Relaxed structures from a DFT study of these cases:
- butanethiol adsorbed on amorphous Si2N2O with 1.7 NH2, 3.4 OH and 3.4 NH per nm²
- the reaction NH2* + BuSH → SBu* + NH3 (BuSH = butanethiol) on amorphous Si2N2O with 1.7 NH2, 3.4 OH and 3.4 NH per nm²
- the reaction BuSH → SBu* + H* (by S-H scission, opening one of the surface's Si-N bonds; BuSH = butanethiol) on amorphous Si2N2O with 1.7 NH2, 3.4 OH and 3.4 NH per nm²
- the reaction OH* + BuSH → SBu* + H2O (BuSH = butanethiol) on amorphous Si2N2O with 1.7 NH2, 3.4 OH and 3.4 NH per nm²

They can include metastable forms and reference structures, such as a clean host or a free molecule. Learned potentials proposed many of the starting structures, and made any amorphous part.

A slab (C4H31N37O18SSi35), relaxed in r2SCAN+rVV10 with the first 43 atoms held:
126
Lattice="10.922 0 0 0.0679 10.7905 0 0 0 32.5" pbc="T T F"
H 0.708 9.594 6
H 10.115 7.177 6.79
N 0.896 10.101 6.853
H 7.608 5.787 6.981
H 4.85 7.588 7.139
H 3.106 3.447 7.18
H 0.412 4.178 7.15
H 6.426 8.573 7.28
H 3.903 5.499 7.486
H 7.761 3.693 7.649
O 9.733 1.228 7.785
H 4.053 0.94 7.923
N 7.094 8.241 7.956
Si 10.594 10.637 7.956
N 2.712 3.195 8.079
Si 4.576 6.609 8.206
Si 7.427 6.565 8.23
Si 10.137 7.73 8.165
N 9.49 9.339 8.226
N 7.232 0.273 8.261
Si 1.631 9.395 8.302
H 3.095 9.39 8.338
N 7.762 3.068 8.436
Si 1.142 3.917 8.402
H 6.286 0.528 8.525
Si 8.35 1.5 8.583
N 0.922 7.84 8.628
Si 3.59 1.934 8.909
Si 7.85 9.495 8.861
N 6.018 6.035 9.082
N 8.939 6.819 9.06
N 0.775 10.541 9.269
N 3.588 7.161 9.469
O 0.424 2.97 9.571
N 1.164 5.246 9.554
Si 1.85 6.815 9.665
O 4.874 2.335 9.835
O 2.588 1.441 10.069
Si 8.107 3.356 10.133
N 8.503 1.684 10.304
N 9.365 4.446 10.44
Si 9.002 6.091 10.548
Si 0.161 4.258 10.594
Si 1.459 0.439 10.609
N 7.663 9.654 10.602
Si 6.167 5.469 10.735
N 6.689 3.83 10.951
Si 3.828 7.166 11.186
Si 7.771 0.533 11.251
Si 5.569 2.568 11.283
O 10.335 6.61 11.291
N 2.098 7.251 11.346
O 2.45 10.03 11.265
N 7.527 6.304 11.42
O 4.797 5.886 11.501
N 0.438 1.038 11.892
N 6.263 1.104 11.945
O 4.38 8.364 12.133
Si 1.809 8.778 12.068
N 0.139 9.108 12.084
O 4.603 3.358 12.297
N 0.428 4.021 12.318
Si 7.967 9.198 12.299
N 8.799 10.719 12.532
Si 10.433 7.636 12.558
Si 10.468 10.614 12.69
Si 0.838 2.421 12.869
N 8.834 7.916 12.983
Si 8.028 6.409 13.069
N 2.456 2.234 13.332
N 6.609 9.318 13.347
Si 5.903 0.162 13.403
Si 3.699 3.362 13.609
Si 10.77 5.062 13.721
N 0.373 6.734 13.706
N 2.311 8.669 13.719
Si 3.983 8.962 13.651
N 4.298 10.67 13.729
N 9.004 5.139 13.778
O 3.231 4.818 14.122
O 10.895 2.152 14.254
O 10.707 10.478 14.323
Si 3.246 1.117 14.405
N 6.941 6.477 14.391
O 6.598 0.946 14.671
Si 6.462 8.143 14.687
O 6.818 3.672 14.79
Si 1.382 7.663 14.783
N 4.393 2.39 14.868
N 4.789 8.197 14.935
Si 7.733 5.014 15.009
N 0.673 4.545 15.129
Si 0.332 0.894 15.231
Si 6.048 2.335 15.35
H 4.268 7.447 15.386
N 2.017 0.659 15.504
Si 2.289 5.009 15.474
H 10.803 9.097 15.518
H 0.309 3.773 15.662
N 2.376 6.682 15.784
H 7.483 9.701 15.84
O 0.517 8.478 15.903
O 7.39 8.743 15.899
H 2.272 10.703 16.164
H 3.41 3.41 16.51
O 10.529 1.014 16.672
H 9.578 1.155 16.691
O 2.862 4.174 16.743
H 2.227 6.916 16.76
N 6.365 2.22 17.008
S 8.403 4.86 17.015
H 8.58 7.269 17.112
H 6.098 6.695 17.232
H 6.678 3.025 17.529
H 5.98 1.494 17.589
C 8.169 6.515 17.777
C 6.718 6.801 18.13
H 6.647 7.857 18.416
H 4.092 5.928 18.548
H 8.793 6.472 18.672
H 6.301 4.874 18.985
C 6.143 5.928 19.236
C 4.657 6.18 19.449
H 4.465 7.23 19.687
H 6.696 6.11 20.165
H 4.258 5.575 20.265

A slab (C4H31N37O18SSi35), relaxed in r2SCAN+rVV10 with the first 43 atoms held:
126
Lattice="10.922 0 0 0.0679 10.7905 0 0 0 32.5" pbc="T T F"
H 0.708 9.594 6
H 10.115 7.177 6.79
N 0.896 10.101 6.853
H 7.608 5.787 6.981
H 4.85 7.588 7.139
H 3.106 3.447 7.18
H 0.412 4.178 7.15
H 6.426 8.573 7.28
H 3.903 5.499 7.486
H 7.761 3.693 7.649
O 9.733 1.228 7.785
H 4.053 0.94 7.923
N 7.094 8.241 7.956
Si 10.594 10.637 7.956
N 2.712 3.195 8.079
Si 4.576 6.609 8.206
Si 7.427 6.565 8.23
Si 10.137 7.73 8.165
N 9.49 9.339 8.226
N 7.232 0.273 8.261
Si 1.631 9.395 8.302
H 3.095 9.39 8.338
N 7.762 3.068 8.436
Si 1.142 3.917 8.402
H 6.286 0.528 8.525
Si 8.35 1.5 8.583
N 0.922 7.84 8.628
Si 3.59 1.934 8.909
Si 7.85 9.495 8.861
N 6.018 6.035 9.082
N 8.939 6.819 9.06
N 0.775 10.541 9.269
N 3.588 7.161 9.469
O 0.424 2.97 9.571
N 1.164 5.246 9.554
Si 1.85 6.815 9.665
O 4.874 2.335 9.835
O 2.588 1.441 10.069
Si 8.107 3.356 10.133
N 8.503 1.684 10.304
N 9.365 4.446 10.44
Si 9.002 6.091 10.548
Si 0.161 4.258 10.594
Si 1.457 0.44 10.608
N 7.657 9.656 10.608
Si 6.165 5.467 10.733
N 6.688 3.829 10.954
Si 3.831 7.17 11.185
Si 7.769 0.535 11.254
Si 5.568 2.566 11.287
O 10.334 6.609 11.296
N 2.099 7.252 11.346
O 2.449 10.031 11.264
N 7.526 6.305 11.406
O 4.795 5.886 11.498
N 0.433 1.039 11.888
N 6.266 1.108 11.961
O 4.391 8.369 12.128
Si 1.806 8.779 12.064
N 0.136 9.109 12.086
O 4.598 3.358 12.296
N 0.426 4.024 12.318
Si 7.961 9.204 12.313
N 8.796 10.724 12.534
Si 10.428 7.638 12.561
Si 10.464 10.616 12.689
Si 0.834 2.422 12.864
N 8.829 7.917 12.983
Si 8.016 6.412 13.053
N 2.451 2.231 13.326
Si 5.911 0.171 13.43
N 6.619 9.326 13.387
Si 3.69 3.363 13.606
Si 3.988 8.968 13.645
Si 10.76 5.066 13.718
N 0.367 6.74 13.714
N 2.316 8.671 13.709
N 4.301 10.675 13.735
N 8.995 5.147 13.772
O 3.21 4.815 14.114
O 10.89 2.158 14.25
N 6.906 6.461 14.339
O 10.704 10.486 14.323
Si 3.239 1.118 14.404
O 6.591 0.967 14.7
Si 6.446 8.111 14.699
O 6.766 3.704 14.834
Si 1.392 7.672 14.777
N 4.375 2.396 14.873
N 4.775 8.195 14.935
Si 7.716 5.023 14.997
N 0.651 4.55 15.135
Si 0.325 0.904 15.231
Si 6.024 2.349 15.373
H 4.25 7.446 15.381
N 2.008 0.662 15.502
Si 2.275 5.004 15.47
H 10.859 9.15 15.497
H 0.313 3.733 15.617
N 2.363 6.675 15.781
O 0.556 8.521 15.896
O 7.36 8.583 15.974
H 7.423 9.538 16.076
H 9.24 7.094 16.185
H 2.262 10.705 16.162
H 3.375 3.39 16.497
O 10.523 1.032 16.67
H 9.585 1.246 16.691
O 2.839 4.161 16.736
H 2.263 6.925 16.758
N 6.34 2.232 17.036
S 8.327 5.008 16.999
H 10.464 6.078 16.956
C 9.452 6.471 17.05
H 5.984 1.46 17.578
H 6.428 3.062 17.602
H 9.913 8.149 18.239
C 9.274 7.262 18.33
H 8.242 7.62 18.395
H 10.678 6.129 19.498
C 9.648 6.494 19.591
H 9.016 5.604 19.677
C 9.509 7.342 20.847
H 10.156 8.221 20.799
H 8.482 7.695 20.967
H 9.775 6.78 21.743

A slab (H24N38O18Si35), relaxed in r2SCAN+rVV10 with the first 43 atoms held:
115
Lattice="10.922 0 0 0.0679 10.7905 0 0 0 32.5" pbc="T T F"
H 0.708 9.594 6
H 10.115 7.177 6.79
N 0.896 10.101 6.853
H 7.609 5.787 6.981
H 4.85 7.588 7.139
H 3.106 3.447 7.18
H 0.412 4.178 7.151
H 6.426 8.573 7.28
H 3.903 5.499 7.486
H 7.761 3.693 7.649
O 9.733 1.228 7.785
H 4.053 0.94 7.923
N 7.094 8.241 7.956
Si 10.594 10.637 7.956
N 2.712 3.195 8.079
Si 4.576 6.609 8.206
Si 7.427 6.565 8.23
Si 10.137 7.73 8.165
N 9.49 9.339 8.226
N 7.232 0.273 8.261
Si 1.631 9.395 8.302
H 3.095 9.39 8.338
N 7.762 3.069 8.437
Si 1.142 3.917 8.402
H 6.286 0.528 8.525
Si 8.35 1.501 8.583
N 0.922 7.84 8.628
Si 3.59 1.934 8.909
Si 7.85 9.495 8.861
N 6.018 6.035 9.082
N 8.939 6.819 9.06
N 0.775 10.541 9.269
N 3.588 7.161 9.469
O 0.424 2.97 9.571
N 1.164 5.246 9.554
Si 1.85 6.815 9.665
O 4.874 2.335 9.835
O 2.588 1.441 10.069
Si 8.107 3.356 10.133
N 8.503 1.684 10.305
N 9.365 4.446 10.44
Si 9.002 6.091 10.548
Si 0.161 4.258 10.594
Si 1.458 0.44 10.608
N 7.651 9.657 10.614
Si 6.162 5.466 10.729
N 6.686 3.828 10.954
Si 3.834 7.178 11.188
Si 7.765 0.536 11.254
Si 5.567 2.565 11.289
O 10.337 6.606 11.29
N 2.103 7.257 11.347
O 2.45 10.036 11.271
N 7.522 6.309 11.388
O 4.795 5.891 11.498
N 0.429 1.04 11.883
N 6.265 1.107 11.966
O 4.391 8.376 12.141
Si 1.806 8.781 12.067
N 0.134 9.107 12.07
O 4.595 3.362 12.296
N 0.419 4.018 12.322
Si 7.957 9.213 12.329
N 8.798 10.731 12.536
Si 10.423 7.64 12.55
Si 10.465 10.612 12.677
Si 0.829 2.415 12.865
Si 7.998 6.416 13.031
N 8.824 7.915 12.973
N 2.448 2.228 13.323
N 6.637 9.343 13.435
Si 5.926 0.189 13.459
Si 3.674 3.375 13.597
Si 10.745 5.072 13.707
N 0.363 6.741 13.701
N 2.309 8.681 13.718
Si 3.987 8.98 13.659
N 8.981 5.154 13.754
N 4.312 10.689 13.758
O 3.169 4.821 14.098
O 10.902 2.146 14.262
N 6.872 6.455 14.293
O 10.727 10.467 14.304
Si 3.242 1.131 14.414
O 6.607 1.039 14.689
Si 6.446 8.103 14.719
Si 1.374 7.673 14.775
N 4.356 2.43 14.883
O 6.729 3.764 14.926
Si 7.714 5.059 14.985
N 4.773 8.212 14.95
Si 0.331 0.874 15.228
N 0.603 4.573 15.155
Si 6.001 2.376 15.393
H 4.244 7.467 15.399
N 2.014 0.68 15.52
H 0.327 3.685 15.543
Si 2.244 5.011 15.462
H 10.784 9.094 15.514
N 2.349 6.678 15.781
O 0.496 8.473 15.898
O 7.34 8.524 16.024
H 2.285 10.753 16.207
H 3.33 3.366 16.427
H 7.749 7.782 16.483
N 8.301 5.265 16.567
H 9.547 0.863 16.654
O 10.504 0.963 16.658
O 2.822 4.145 16.709
H 9.27 5.537 16.67
H 2.207 6.917 16.757
N 6.274 2.197 17.068
H 8.05 4.585 17.269
H 6.223 1.264 17.449
H 5.861 2.856 17.712

A slab (H24N38O18Si35), relaxed in r2SCAN+rVV10 with the first 43 atoms held:
115
Lattice="10.922 0 0 0.0679 10.7905 0 0 0 32.5" pbc="T T F"
H 0.708 9.594 6
H 10.115 7.177 6.79
N 0.896 10.101 6.853
H 7.608 5.787 6.981
H 4.85 7.588 7.139
H 3.106 3.447 7.18
H 0.412 4.178 7.15
H 6.426 8.573 7.28
H 3.903 5.499 7.486
H 7.761 3.693 7.649
O 9.733 1.228 7.785
H 4.053 0.94 7.923
N 7.094 8.241 7.956
Si 10.594 10.637 7.956
N 2.712 3.195 8.079
Si 4.576 6.609 8.206
Si 7.427 6.565 8.23
Si 10.137 7.73 8.165
N 9.49 9.339 8.226
N 7.232 0.273 8.261
Si 1.631 9.395 8.302
H 3.095 9.39 8.338
N 7.762 3.068 8.436
Si 1.142 3.917 8.402
H 6.286 0.528 8.525
Si 8.35 1.5 8.583
N 0.922 7.84 8.628
Si 3.59 1.934 8.909
Si 7.85 9.495 8.861
N 6.018 6.035 9.082
N 8.939 6.819 9.06
N 0.775 10.541 9.269
N 3.588 7.161 9.469
O 0.424 2.97 9.571
N 1.164 5.246 9.554
Si 1.85 6.815 9.665
O 4.874 2.335 9.835
O 2.588 1.441 10.069
Si 8.107 3.356 10.133
N 8.503 1.684 10.304
N 9.365 4.446 10.44
Si 9.002 6.091 10.548
Si 0.161 4.258 10.594
Si 1.458 0.439 10.609
N 7.653 9.66 10.61
Si 6.164 5.467 10.73
N 6.687 3.829 10.953
Si 3.831 7.171 11.188
Si 7.767 0.538 11.257
Si 5.567 2.568 11.288
O 10.336 6.609 11.291
N 2.101 7.254 11.347
O 2.449 10.032 11.269
N 7.524 6.309 11.392
O 4.795 5.887 11.497
N 0.433 1.04 11.889
N 6.268 1.113 11.973
O 4.386 8.366 12.143
Si 1.805 8.779 12.067
N 0.134 9.108 12.077
O 4.592 3.364 12.291
N 0.418 4.021 12.322
Si 7.959 9.207 12.315
N 8.796 10.726 12.537
Si 10.424 7.639 12.555
Si 10.465 10.613 12.684
Si 0.831 2.422 12.866
Si 8.009 6.411 13.036
N 8.825 7.916 12.974
N 2.45 2.235 13.331
Si 5.914 0.172 13.442
N 6.624 9.33 13.401
Si 3.685 3.373 13.601
Si 10.742 5.073 13.719
N 0.363 6.741 13.707
N 2.307 8.675 13.719
Si 3.98 8.972 13.658
N 4.301 10.681 13.741
N 8.981 5.154 13.766
O 3.197 4.822 14.11
O 10.9 2.148 14.26
N 6.869 6.456 14.293
O 10.712 10.472 14.315
Si 3.244 1.126 14.406
O 6.59 0.963 14.722
Si 6.442 8.097 14.693
O 6.808 3.687 14.8
Si 1.375 7.669 14.78
N 4.381 2.411 14.869
Si 7.682 5.054 14.984
N 4.775 8.218 14.955
N 0.626 4.563 15.145
Si 0.334 0.881 15.227
Si 6.035 2.364 15.359
H 4.248 7.476 15.412
N 2.018 0.666 15.51
Si 2.258 5.01 15.465
H 10.782 9.083 15.53
H 0.338 3.696 15.565
N 2.358 6.679 15.784
O 0.517 8.483 15.908
O 7.392 8.471 15.977
H 7.418 9.407 16.196
H 2.279 10.708 16.167
H 3.373 3.389 16.453
N 8.045 5.23 16.624
H 9.554 1.047 16.653
O 10.515 0.997 16.662
O 2.827 4.146 16.716
H 2.199 6.909 16.759
H 8.476 6.094 16.925
N 6.366 2.301 17.033
H 8.392 4.443 17.15
H 6.01 1.529 17.577
H 6.268 3.16 17.556

A slab (C4H32N38O17SSi35), relaxed in r2SCAN+rVV10 with the first 43 atoms held:
127
Lattice="10.922 0 0 0.0679 10.7905 0 0 0 32.5" pbc="T T F"
H 0.708 9.594 6
H 10.115 7.177 6.79
N 0.896 10.101 6.853
H 7.608 5.787 6.981
H 4.85 7.588 7.139
H 3.106 3.447 7.18
H 0.412 4.178 7.15
H 6.426 8.573 7.28
H 3.903 5.499 7.486
H 7.761 3.693 7.649
O 9.733 1.228 7.785
H 4.053 0.94 7.923
N 7.094 8.241 7.956
Si 10.594 10.637 7.956
N 2.712 3.195 8.079
Si 4.576 6.609 8.206
Si 7.427 6.565 8.23
Si 10.137 7.73 8.165
N 9.49 9.339 8.226
N 7.232 0.273 8.261
Si 1.631 9.395 8.302
H 3.095 9.39 8.338
N 7.762 3.068 8.436
Si 1.142 3.917 8.402
H 6.286 0.528 8.525
Si 8.35 1.5 8.583
N 0.922 7.84 8.628
Si 3.59 1.934 8.909
Si 7.85 9.495 8.861
N 6.018 6.035 9.082
N 8.939 6.819 9.06
N 0.775 10.541 9.269
N 3.588 7.161 9.469
O 0.424 2.97 9.571
N 1.164 5.246 9.554
Si 1.85 6.815 9.665
O 4.874 2.335 9.835
O 2.588 1.441 10.069
Si 8.107 3.356 10.133
N 8.503 1.684 10.304
N 9.365 4.446 10.44
Si 9.002 6.091 10.548
Si 0.161 4.258 10.594
Si 1.457 0.442 10.608
N 7.651 9.656 10.609
Si 6.164 5.466 10.73
N 6.685 3.828 10.954
Si 3.833 7.173 11.187
Si 7.761 0.537 11.251
Si 5.565 2.565 11.291
O 10.333 6.605 11.297
N 2.103 7.254 11.347
O 2.451 10.037 11.271
N 7.525 6.313 11.388
O 4.795 5.887 11.498
N 0.428 1.042 11.884
N 6.26 1.103 11.96
O 4.391 8.37 12.14
Si 1.804 8.781 12.062
N 0.133 9.106 12.055
O 4.595 3.348 12.312
N 0.416 4.018 12.325
Si 7.957 9.212 12.315
N 8.794 10.729 12.531
Si 10.425 7.643 12.553
Si 10.462 10.609 12.668
Si 0.82 2.415 12.878
Si 8.005 6.422 13.031
N 8.826 7.924 12.981
N 2.441 2.224 13.333
N 6.629 9.335 13.411
Si 5.924 0.188 13.454
Si 3.669 3.366 13.609
Si 10.746 5.077 13.716
N 0.366 6.749 13.705
N 2.309 8.68 13.714
Si 3.983 8.98 13.653
N 8.989 5.175 13.764
N 4.31 10.684 13.763
O 3.182 4.818 14.112
O 10.893 2.13 14.273
N 6.86 6.455 14.276
O 10.719 10.441 14.29
Si 3.23 1.121 14.42
O 6.593 1.034 14.686
O 6.779 3.702 14.733
Si 6.436 8.099 14.696
Si 1.382 7.671 14.777
N 4.341 2.418 14.905
N 4.764 8.2 14.95
Si 7.695 5.029 14.957
N 0.618 4.566 15.142
Si 0.312 0.846 15.223
Si 5.999 2.407 15.347
H 4.232 7.433 15.36
N 1.999 0.651 15.514
Si 2.247 5.006 15.47
H 0.274 3.749 15.62
H 10.772 9.055 15.564
N 2.366 6.678 15.779
O 0.535 8.477 15.922
H 2.254 10.675 16.153
S 7.578 8.659 16.437
H 3.4 3.431 16.479
H 9.554 0.534 16.62
O 10.453 0.879 16.642
N 8.208 5.04 16.564
O 2.801 4.15 16.732
H 2.2 6.909 16.753
H 5.216 10.26 16.82
H 8.723 5.84 16.902
N 6.176 2.495 17.044
H 7.571 4.685 17.263
H 7.109 2.387 17.419
H 5.551 7.787 17.444
H 5.533 1.957 17.606
C 6.238 8.597 17.696
C 5.502 9.919 17.821
H 3.319 0.913 17.996
H 3.533 9.169 18.231
H 6.198 10.667 18.218
H 6.728 8.33 18.635
C 4.262 9.839 18.704
C 3.568 0.418 18.939
H 2.646 0.35 19.517
H 4.253 1.071 19.488
H 4.518 9.38 19.666

A slab (C4H32N38O17SSi35), relaxed in r2SCAN+rVV10 with the first 43 atoms held:
127
Lattice="10.922 0 0 0.0679 10.7905 0 0 0 32.5" pbc="T T F"
H 0.708 9.594 6
H 10.115 7.177 6.79
N 0.896 10.101 6.853
H 7.608 5.787 6.981
H 4.85 7.588 7.139
H 3.106 3.447 7.18
H 0.412 4.178 7.15
H 6.426 8.573 7.28
H 3.903 5.499 7.486
H 7.761 3.693 7.649
O 9.733 1.228 7.785
H 4.053 0.94 7.923
N 7.094 8.241 7.956
Si 10.594 10.637 7.956
N 2.712 3.195 8.079
Si 4.576 6.609 8.206
Si 7.427 6.565 8.23
Si 10.137 7.73 8.165
N 9.49 9.339 8.226
N 7.232 0.273 8.261
Si 1.631 9.395 8.302
H 3.095 9.39 8.338
N 7.762 3.068 8.436
Si 1.142 3.917 8.402
H 6.286 0.528 8.525
Si 8.35 1.5 8.583
N 0.922 7.84 8.628
Si 3.59 1.934 8.909
Si 7.85 9.495 8.861
N 6.018 6.035 9.082
N 8.939 6.819 9.06
N 0.775 10.541 9.269
N 3.588 7.161 9.469
O 0.424 2.97 9.571
N 1.164 5.246 9.554
Si 1.85 6.815 9.665
O 4.874 2.335 9.835
O 2.588 1.441 10.069
Si 8.107 3.356 10.133
N 8.503 1.684 10.304
N 9.365 4.446 10.44
Si 9.002 6.091 10.548
Si 0.161 4.258 10.594
Si 1.457 0.442 10.608
N 7.655 9.655 10.608
Si 6.165 5.469 10.732
N 6.687 3.829 10.954
Si 3.833 7.177 11.186
Si 7.766 0.535 11.251
Si 5.568 2.565 11.287
O 10.337 6.603 11.293
N 2.102 7.254 11.347
O 2.451 10.036 11.268
N 7.525 6.311 11.399
O 4.798 5.894 11.502
N 0.433 1.041 11.885
N 6.261 1.101 11.952
O 4.386 8.383 12.127
Si 1.803 8.781 12.06
N 0.133 9.106 12.056
O 4.596 3.354 12.299
N 0.418 4.017 12.326
Si 7.966 9.209 12.313
N 8.799 10.728 12.53
Si 10.429 7.64 12.55
Si 10.467 10.61 12.674
Si 0.83 2.415 12.876
Si 8.01 6.419 13.045
N 8.832 7.92 12.976
N 2.451 2.224 13.336
Si 5.924 0.186 13.442
N 6.637 9.338 13.407
Si 3.683 3.366 13.605
Si 3.977 8.977 13.646
Si 10.744 5.072 13.718
N 0.362 6.745 13.71
N 2.303 8.682 13.712
N 8.982 5.157 13.767
N 4.315 10.68 13.766
O 3.191 4.818 14.104
O 10.902 2.132 14.27
N 6.895 6.48 14.324
O 10.73 10.448 14.296
Si 3.245 1.125 14.426
O 6.621 1.031 14.659
Si 6.437 8.127 14.704
O 6.74 3.746 14.838
Si 1.378 7.674 14.778
N 4.368 2.418 14.89
N 4.758 8.17 14.916
Si 7.7 5.054 14.998
N 0.624 4.563 15.147
Si 0.327 0.852 15.228
H 4.233 7.4 15.327
Si 6.028 2.373 15.361
N 2.014 0.668 15.526
Si 2.257 5.009 15.462
H 0.325 3.7 15.571
H 10.749 9.034 15.601
N 2.367 6.678 15.775
O 0.537 8.472 15.932
H 2.281 10.735 16.209
S 7.502 8.826 16.429
H 3.347 3.378 16.451
H 9.538 0.766 16.645
N 8.151 5.146 16.622
O 10.488 0.92 16.654
O 2.836 4.158 16.72
H 2.211 6.914 16.75
H 8.843 5.82 16.914
N 6.37 2.204 17.024
H 8.199 4.29 17.155
H 4.733 9.178 17.198
H 6.141 7.026 17.311
H 6.331 1.269 17.406
H 6.015 2.876 17.688
C 6.448 8.002 17.696
C 5.242 8.834 18.103
H 2.445 9.031 18.291
H 4.028 7.098 18.452
H 7.104 7.803 18.546
H 5.576 9.728 18.643
C 4.259 8.042 18.961
C 2.972 8.814 19.224
H 3.179 9.767 19.716
H 4.732 7.765 19.909
H 2.289 8.253 19.863

A slab (H24N38O18Si35), relaxed in r2SCAN+rVV10 with the first 43 atoms held:
115
Lattice="10.922 0 0 0.0679 10.7905 0 0 0 32.5" pbc="T T F"
H 0.708 9.594 6
H 10.115 7.177 6.79
N 0.896 10.101 6.853
H 7.609 5.787 6.981
H 4.85 7.588 7.139
H 3.106 3.447 7.18
H 0.412 4.178 7.151
H 6.426 8.573 7.28
H 3.903 5.499 7.486
H 7.761 3.693 7.649
O 9.733 1.228 7.785
H 4.053 0.94 7.923
N 7.094 8.241 7.956
Si 10.594 10.637 7.956
N 2.712 3.195 8.079
Si 4.576 6.609 8.206
Si 7.427 6.565 8.23
Si 10.137 7.73 8.165
N 9.49 9.339 8.226
N 7.232 0.273 8.261
Si 1.631 9.395 8.302
H 3.095 9.39 8.338
N 7.762 3.069 8.437
Si 1.142 3.917 8.402
H 6.286 0.528 8.525
Si 8.35 1.501 8.583
N 0.922 7.84 8.628
Si 3.59 1.934 8.909
Si 7.85 9.495 8.861
N 6.018 6.035 9.082
N 8.939 6.819 9.06
N 0.775 10.541 9.269
N 3.588 7.161 9.469
O 0.424 2.97 9.571
N 1.164 5.246 9.554
Si 1.85 6.815 9.665
O 4.874 2.335 9.835
O 2.588 1.441 10.069
Si 8.107 3.356 10.133
N 8.503 1.684 10.305
N 9.365 4.446 10.44
Si 9.002 6.091 10.548
Si 0.161 4.258 10.594
Si 1.458 0.439 10.609
N 7.653 9.66 10.61
Si 6.163 5.466 10.73
N 6.687 3.828 10.953
Si 3.831 7.172 11.188
Si 7.767 0.538 11.257
Si 5.567 2.568 11.288
O 10.335 6.609 11.291
N 2.101 7.254 11.347
O 2.449 10.032 11.268
N 7.523 6.309 11.392
O 4.795 5.888 11.497
N 0.434 1.04 11.889
N 6.268 1.113 11.973
O 4.387 8.367 12.143
Si 1.804 8.779 12.067
N 0.134 9.108 12.075
O 4.591 3.363 12.29
N 0.418 4.021 12.322
Si 7.958 9.207 12.316
N 8.797 10.726 12.538
Si 10.424 7.639 12.555
Si 10.465 10.613 12.683
Si 0.831 2.422 12.867
Si 8.008 6.411 13.035
N 8.824 7.915 12.974
N 2.45 2.235 13.332
Si 5.913 0.172 13.443
N 6.624 9.329 13.402
Si 3.685 3.373 13.601
Si 10.741 5.073 13.719
N 0.362 6.742 13.707
N 2.306 8.675 13.718
Si 3.979 8.973 13.657
N 4.301 10.681 13.742
N 8.981 5.155 13.765
O 3.197 4.822 14.109
O 10.9 2.148 14.261
N 6.869 6.456 14.292
O 10.715 10.471 14.314
Si 3.245 1.127 14.408
O 6.589 0.963 14.723
Si 6.44 8.096 14.694
O 6.814 3.684 14.806
Si 1.374 7.669 14.781
N 4.382 2.412 14.87
Si 7.684 5.055 14.985
N 4.773 8.218 14.955
N 0.626 4.563 15.144
Si 0.335 0.88 15.227
Si 6.036 2.364 15.361
H 4.246 7.473 15.408
N 2.018 0.666 15.511
Si 2.257 5.01 15.464
H 10.783 9.084 15.531
H 0.337 3.694 15.564
N 2.358 6.678 15.782
O 0.518 8.484 15.909
O 7.388 8.467 15.98
H 7.387 9.396 16.225
H 2.278 10.707 16.168
H 3.38 3.392 16.452
H 9.552 1.037 16.65
N 8.046 5.242 16.624
O 10.512 0.994 16.661
O 2.825 4.143 16.715
H 2.207 6.911 16.758
H 8.469 6.113 16.915
N 6.362 2.298 17.035
H 8.403 4.463 17.156
H 6.001 1.528 17.579
H 6.276 3.157 17.559
